Relaxed surfaces of Sr2Si5N8 (Cc)

Miller indices refer to the conventional cell with roughly a = 14.6 Å, b = 5.7 Å, c = 9.8 Å, beta = 112.6°. A slab's termination, or an adsorbate's site, needn't be the most stable one. Unless it was free, the lattice is the bulk crystal's, which may come from another functional.

A (110) slab (32 N, 20 Si and 8 Sr atoms), relaxed in r2SCAN with the first 22 atoms held:
60
Lattice="7.827 0 0 -3.5073 9.1073 0 0 0 25.9086" pbc="T T F"
Si 6.102 1.185 11.25
Sr 2.891 7.001 11.252
Si 0.653 3.223 11.357
N 0.37 4.973 11.42
Si -1.115 7.771 11.394
N 2.048 0.39 11.612
N 4.532 1.856 11.587
Sr 5.572 4.358 11.887
N 7.011 0.295 12.431
Si 0.76 0.792 12.814
N -0.689 7.104 12.947
N 0.962 2.531 12.961
Si 0.434 5.764 13.026
N 2.029 6.122 13.481
Sr 3.581 2.038 13.942
N 4.576 4.586 14.153
N -0.4 4.664 14.176
N 1.286 0.085 14.346
Si 0.665 3.312 14.521
Si -1.069 7.873 14.471
Si 3.026 5.229 14.595
Sr 2.74 8.496 14.616
N 1.414 7.936 7.707
Si 2.538 6.839 8.106
N 4.181 6.869 8.182
Sr 5.698 2.744 8.676
N -1.106 5.278 8.86
N 1.779 5.508 9.048
N 3.352 0.907 9.114
Si 0.98 8.73 9.15
Sr 0.646 0.071 9.17
Si 5.224 5.977 9.242
Si 2.727 4.257 9.645
N 4.312 4.54 9.713
Si 0.169 5.819 9.79
N 5.975 0.163 9.86
N 0.255 7.488 10.31
N 2.106 2.953 10.455
Si 3.137 1.492 10.687
N -0.698 2.488 10.69
N -2.461 6.981 10.677
Si -1.88 4.906 15.113
N 2.103 3.902 15.191
N 0.352 8.324 15.201
N -1.848 6.671 15.536
N 0.031 2.136 15.616
Si 1.073 0.823 16.031
N 5.132 1.556 15.956
N 3.223 6.204 16.066
Si 4.569 7.083 16.349
Si 4.039 0.311 16.524
N 6.109 4.151 16.609
Si 6.46 2.484 16.654
Sr 0.677 6.203 16.67
N 2.531 1.078 16.794
N 4.313 8.681 16.845
Sr 3.588 3.352 17.17
Si 6.376 0.254 17.724
N 1.472 8.466 17.679
N 6.729 1.781 18.186

A (010) slab (64 N, 40 Si and 16 Sr atoms), relaxed in r2SCAN:
120
Lattice="9.7593 0 0 -4.1336 13.4508 0 0 0 27.7769" pbc="T T F"
N -1.691 6.638 7.625
N 0.762 8.555 7.686
N 2.784 10.716 8.145
N 0.024 4.265 8.208
Sr 2.578 6.69 8.184
Sr 6.066 8.508 8.178
Si -1.352 5.146 8.261
Si 1.34 9.984 8.268
Si -0.484 7.609 8.426
N -1.543 8.696 9.29
N 7.311 4.488 9.53
N 5.341 6.498 9.497
Si 3.663 10.29 9.535
Si 0.721 4.859 9.646
N 0.318 6.615 9.636
N 3.621 8.546 9.572
N 0.385 10.714 9.598
N 5.285 10.802 9.732
N 2.401 4.672 9.798
Si 5.736 4.976 9.908
Si -1.133 10.099 9.97
N 1.258 13.35 10.547
N 7.805 1.827 10.654
Si 4.535 7.58 10.659
Sr 9.583 0.015 10.804
Si 8.078 3.456 10.838
Si 1.253 11.703 10.83
Sr 3.546 1.657 10.89
N -0.094 4.131 11.033
N 2.768 10.845 11.024
N 4.822 4.18 11.075
Sr -1.93 6.846 11.06
Sr 1.559 8.332 11.138
Si 3.21 5.008 11.237
Si 5.922 10.199 11.187
N -2.107 10.69 11.171
Si 6.59 0.835 11.362
N 5.774 8.502 11.436
N 3.478 6.65 11.641
N 0.806 1.852 12.33
N 5.657 1.868 12.406
Si 0.791 3.536 12.401
N 7.301 4.152 12.36
N 0.383 11.164 12.362
N -1.549 13.207 12.351
N 3.335 13.193 12.413
Si 5.675 3.523 12.52
Si -1.339 11.549 12.487
Si 3.532 11.521 12.461
N 2.429 4.147 12.573
N 5.261 11.15 12.57
Si 1.715 0.839 13.384
N -1.48 6.625 13.456
N 0.81 8.553 13.534
Si 8.157 4.947 13.703
Si 1.082 10.222 13.719
Sr 0.774 13.428 13.737
Sr 8.317 1.652 13.797
N 2.748 10.767 13.84
N 4.815 4.042 13.937
N -0.035 4.152 13.855
N -2.102 10.877 13.922
Sr 2.841 6.703 14.04
Sr 6.25 8.378 13.98
Si 3.149 3.496 14.058
Si 6.09 11.672 14.074
N 2.877 1.827 14.243
N -3.547 13.35 14.321
Si -0.352 7.565 14.393
N 7.327 4.424 15.206
N 0.363 10.873 15.204
Si 0.728 4.824 15.29
Si 5.599 4.795 15.316
Si 3.608 10.248 15.257
N 2.45 4.439 15.415
N 0.518 6.482 15.426
N 5.401 6.467 15.364
N -1.26 8.578 15.447
N 3.59 8.593 15.371
Si -1.276 10.261 15.376
N 5.234 10.877 15.417
N 1.411 13.376 16.136
N 7.841 1.776 16.341
Si 4.523 7.561 16.415
Si 1.143 11.733 16.54
Sr 3.626 1.606 16.639
Si 7.988 3.474 16.59
N -0.04 3.964 16.606
Sr 0.137 0.121 16.717
N -2.16 10.856 16.744
N 2.755 10.906 16.702
N 4.835 4.12 16.753
Si 3.32 4.978 16.947
Sr 1.48 8.383 16.887
Si 6.011 10.182 16.939
Sr 7.517 6.741 16.973
Si 6.602 0.855 17.118
N 5.739 8.552 17.123
N 3.325 6.624 17.23
Si 0.933 3.373 17.807
Si 3.669 11.702 17.868
N 7.352 4.077 18.045
N 0.334 11.398 17.979
Si -1.346 11.584 18.131
N -1.749 13.34 18.141
N 5.688 1.82 18.205
Si 5.73 3.564 18.242
N 2.452 3.989 18.179
N 5.244 11.213 18.247
N 3.274 13.223 18.28
N 0.524 1.971 18.487
Si 1.583 0.884 19.351
Si 3.407 3.259 19.509
Si -3.418 11.871 19.516
Sr 8.133 1.783 19.599
N 4.851 3.991 19.632
N -2.043 10.991 19.569
Sr 0.512 13.416 19.593
N 2.828 1.829 20.091
N -3.758 13.363 20.151

A (110) slab (32 N, 20 Si and 8 Sr atoms), relaxed in r2SCAN with the first 25 atoms held:
60
Lattice="7.827 0 0 -3.5073 9.1073 0 0 0 25.512" pbc="T T F"
N -0.709 2.483 10.85
Si 3.091 1.559 10.876
N -2.47 7.033 10.87
Si 6.102 1.185 11.384
Sr 2.891 7.001 11.386
Si 0.653 3.223 11.49
Si -1.115 7.771 11.528
N 0.37 4.973 11.554
N 2.048 0.39 11.745
N 4.532 1.856 11.721
Sr 5.572 4.358 12.021
N 7.011 0.295 12.565
Si 0.76 0.792 12.947
N 0.962 2.531 13.095
N -0.689 7.104 13.081
Si 0.434 5.764 13.16
N 2.029 6.122 13.615
Sr 3.581 2.038 14.076
N 4.576 4.586 14.287
N -0.4 4.664 14.31
N 1.286 0.085 14.48
Si -1.069 7.873 14.605
Si 0.665 3.312 14.655
Si 3.026 5.229 14.729
Sr 2.74 8.496 14.75
Si 2.858 1.645 7.777
N 1.409 7.923 7.86
N 3.146 3.255 7.959
Si 2.497 6.761 8.242
N 4.139 6.888 8.37
Sr 5.777 3.048 8.708
N -1.149 5.338 9.063
N 1.757 5.474 9.163
Sr 0.486 0.045 9.301
N 3.319 0.826 9.278
Si 1.004 8.64 9.326
Si 2.796 4.085 9.413
Si 5.155 6.005 9.466
Si 0.206 5.798 9.931
N 5.932 0.144 10.032
N 4.234 4.669 10.048
N 0.263 7.476 10.474
N 2.099 2.96 10.576
Si -1.884 4.958 15.207
N 2.084 3.907 15.332
N 0.342 8.435 15.347
N -0.042 2.105 15.712
N -1.819 6.654 15.65
Si 1.013 0.754 16.155
N 3.272 6.168 16.214
Si 6.325 2.508 16.432
N 5.066 1.505 16.499
Si 4.593 7.133 16.496
N 6.101 4.129 16.709
Si 3.817 0.318 16.791
N 2.432 1.307 16.841
Sr 0.639 6.037 16.766
N 4.389 8.684 16.908
Sr 3.522 3.479 17.293
N 0.594 8.132 17.82

A (110) slab (32 N, 20 Si and 8 Sr atoms), relaxed in r2SCAN with the first 25 atoms held:
60
Lattice="7.827 0 0 -3.5073 9.1073 0 0 0 25.512" pbc="T T F"
N -0.709 2.483 10.85
Si 3.091 1.559 10.876
N -2.47 7.033 10.87
Si 6.102 1.185 11.384
Sr 2.891 7.001 11.386
Si 0.653 3.223 11.49
Si -1.115 7.771 11.528
N 0.37 4.973 11.554
N 2.048 0.39 11.745
N 4.532 1.856 11.721
Sr 5.572 4.358 12.021
N 7.011 0.295 12.565
Si 0.76 0.792 12.947
N 0.962 2.531 13.095
N -0.689 7.104 13.081
Si 0.434 5.764 13.16
N 2.029 6.122 13.615
Sr 3.581 2.038 14.076
N 4.576 4.586 14.287
N -0.4 4.664 14.31
N 1.286 0.085 14.48
Si -1.069 7.873 14.605
Si 0.665 3.312 14.655
Si 3.026 5.229 14.729
Sr 2.74 8.496 14.75
Si 2.869 1.645 7.775
N 1.411 7.924 7.859
N 3.142 3.257 7.954
Si 2.501 6.761 8.243
N 4.142 6.893 8.368
Sr 5.78 3.052 8.709
N -1.147 5.341 9.06
N 1.758 5.476 9.162
Sr 0.49 0.048 9.314
N 3.319 0.825 9.276
Si 1.001 8.639 9.327
Si 2.796 4.085 9.411
Si 5.157 6.007 9.465
Si 0.206 5.796 9.933
N 5.93 0.142 10.031
N 4.237 4.668 10.04
N 0.262 7.476 10.47
N 2.098 2.96 10.572
Si -1.882 4.954 15.212
N 2.093 3.893 15.328
N 0.338 8.448 15.324
N -0.04 2.105 15.715
N -1.821 6.653 15.661
Si 1.006 0.745 16.15
N 3.258 6.176 16.214
Si 6.321 2.498 16.433
N 5.074 1.478 16.495
Si 4.586 7.13 16.497
N 6.079 4.115 16.708
Si 3.831 0.281 16.798
Sr 0.631 6.167 16.816
N 2.431 1.268 16.858
N 4.377 8.681 16.907
Sr 3.509 3.456 17.311
N 0.584 8.242 18.012

A (001) slab (32 N, 20 Si and 8 Sr atoms), relaxed in r2SCAN with the first 30 atoms held:
60
Lattice="5.6988 0 0 -2.8494 7.2899 0 0 0 32.8427" pbc="T T F"
Si 2.877 1.838 12.202
Sr -1.482 5.404 12.84
N 2.858 3.363 12.876
N -0.104 0.356 13.377
N 0.935 5.279 13.406
N 2.757 0.648 13.487
Si 1.226 6.857 13.955
Si 1.816 3.959 14.109
Si 1.24 0.951 14.402
N 1.028 2.581 14.823
N 2.86 4.642 15.311
Sr 4.238 2.533 15.357
N 1.408 7.003 15.697
N -1.461 7.093 15.714
Si 2.87 6.1 16.139
Si -0.027 7.245 16.704
Sr 1.482 3.521 17.342
N 2.84 1.48 17.378
N -0.935 3.396 17.908
N 2.953 5.763 17.879
N 0.092 6.055 17.989
Si -1.226 4.975 18.457
Si 3.883 2.076 18.61
Si 1.609 6.358 18.903
N 4.67 0.698 19.325
N 2.839 2.759 19.813
Sr 1.46 0.65 19.859
N -1.408 5.12 20.199
N 1.461 5.21 20.216
Si 2.829 4.217 20.641
Si 1.831 3.507 8.147
Sr 4.14 0.001 8.289
N 2.265 5.066 8.581
N -1.205 7.08 8.797
N 2.976 2.347 8.909
N 0.376 2.54 8.945
Si 1.598 1.34 9.473
Si -2.087 5.785 9.548
Si 4.476 2.873 9.787
N -1.199 4.492 10.226
N 2.664 6.528 10.794
Sr 1.302 4.404 11.021
N 1.476 1.468 11.21
N 4.343 1.758 11.177
Si -0.057 0.687 11.637
Si 0.026 5.352 21.227
Sr 4.241 1.606 21.866
N 0.017 6.867 21.93
N 2.73 3.877 22.345
N 0.973 1.487 22.452
N -0.112 4.146 22.486
Si 1.207 3.09 22.98
Si 1.801 0.143 23.181
Si -1.632 4.444 23.428
N -1.906 6.077 23.782
N 2.944 0.758 24.398
Sr 1.35 5.87 24.46
N 1.493 3.264 24.679
N 4.195 3.365 24.746
Si 2.893 2.348 24.812

A (11-1) slab (48 N, 30 Si and 12 Sr atoms), relaxed in r2SCAN with the first 34 atoms held:
90
Lattice="7.827 0 0 2.2451 9.8267 0 0 0 29.8365" pbc="T T F"
N 6.122 6.753 12.41
N 1.286 2.056 12.631
N 7.828 4.484 12.624
N 5.063 9.37 12.563
N 5.044 4.272 13.144
Sr 3.498 6.483 13.133
Sr 6.247 1.612 13.23
Si 6.405 5.239 13.291
Si 6.187 8.28 13.345
Si 2.438 1.007 13.441
N 7.782 8.825 13.539
N 3.852 1.855 13.695
Si 1.016 3.504 13.66
N 2.457 4.207 14.215
Si 4.028 3.46 14.289
N 2.502 7.885 14.927
N 5.352 7.964 14.905
N 1.691 0.586 14.987
N 7.8 2.98 15.019
N 6.714 5.512 15.017
Si 8.779 8.665 14.957
Si 3.866 8.727 15.482
N 6.79 0.43 15.594
Si 8.144 1.404 15.757
N 4.936 3.338 15.763
Si 6.512 3.962 15.821
Si 6.417 7.004 15.919
Sr 4.323 0.678 16.048
Sr 1.506 5.618 16.109
N 7.844 7.838 16.142
N 4.047 8.879 17.273
N 0.744 1.67 17.426
N 7.039 4.183 17.494
N 5.754 6.61 17.488
N 7.115 7.27 7.703
Sr 4.702 4.202 7.934
N 5.52 9.792 7.896
N 2.467 2.8 7.984
Sr 2.877 9.185 8.056
N 7.383 2.069 8.164
Si 6.743 8.763 8.479
Si 0.932 2.86 8.587
N 2.113 6.596 8.6
Si 8.278 6.583 8.632
Si 3.241 1.437 8.737
N 8.266 9.505 8.828
Si 6.237 1.329 9.29
N 4.718 2.132 9.309
N 4.641 5.725 9.973
N 7.531 5.937 10.09
Si 3.09 6.516 10.057
N 6.06 8.31 10.144
N 2.12 0.931 10.196
N 0.931 3.388 10.238
Si 5.973 6.617 10.566
N 3.318 8.14 10.621
Si 4.674 9.135 10.834
N 7.032 1.206 10.871
Si 0.777 1.807 10.979
Si 8.539 4.902 11.062
Sr 3.62 3.432 11.182
Sr 8.688 8.483 11.153
N 2.177 5.683 11.268
Sr 4.003 3.719 17.997
Sr 9.212 8.653 17.994
Si 1.898 0.579 18.139
N 2.96 6.369 18.134
Si 4.318 7.389 18.197
Si 8.17 3.083 18.349
N 3.486 1.1 18.442
Si 6.775 5.654 18.522
N 1.693 3.971 18.749
N 8.148 6.378 19.209
Si 1.88 5.6 19.286
N 0.971 0.201 19.478
N 5.894 0.136 19.947
N 5.684 5.047 19.871
Si 4.332 0.914 19.967
N 7.406 2.569 19.975
N 4.569 7.656 20.01
Si 5.945 3.382 20.266
N 4.553 2.587 20.449
Si 7.436 0.685 20.451
Si 4.306 6.044 20.581
N 2.782 5.408 20.783
Si 4.023 9.346 20.849
N 3.318 0.166 21.142
Sr 2.156 2.84 21.131
Sr 7.205 7.998 21.137
N 0.408 0.009 21.832
